Relaxed structures from a DFT study of gaseous BMe2F; name: fluorodimethylborane

They can include metastable forms and fragments. An ion may have rearranged or come apart. Learned potentials proposed many of the starting structures.

The neutral form of BMe2F (1 B, 2 C, 1 F and 6 H atoms, singlet), relaxed in ωB97X-D3(BJ):
10
pbc="F F F"
B -0.04 0.556 -0.009
C 1.094 -0.107 -0.867
H 1.958 0.548 -1.002
H 0.684 -0.307 -1.866
H 1.421 -1.069 -0.466
C -1.072 -0.227 0.877
H -0.599 -0.428 1.848
H -1.985 0.339 1.07
H -1.326 -1.202 0.453
F -0.135 1.898 -0.038

The cation of BMe2F (1 B, 2 C, 1 F and 6 H atoms, charge +1, doublet), relaxed in ωB97X-D3(BJ):
10
pbc="F F F"
B 0.049 0.702 -0.052
C 0.956 -0.382 -0.874
H 1.953 -0.06 -0.542
H 0.708 -0.072 -1.899
H 0.782 -1.437 -0.705
C -0.991 -0.115 0.911
H -0.692 0.307 1.881
H -1.937 0.288 0.523
H -0.964 -1.198 0.902
F 0.136 1.967 -0.145
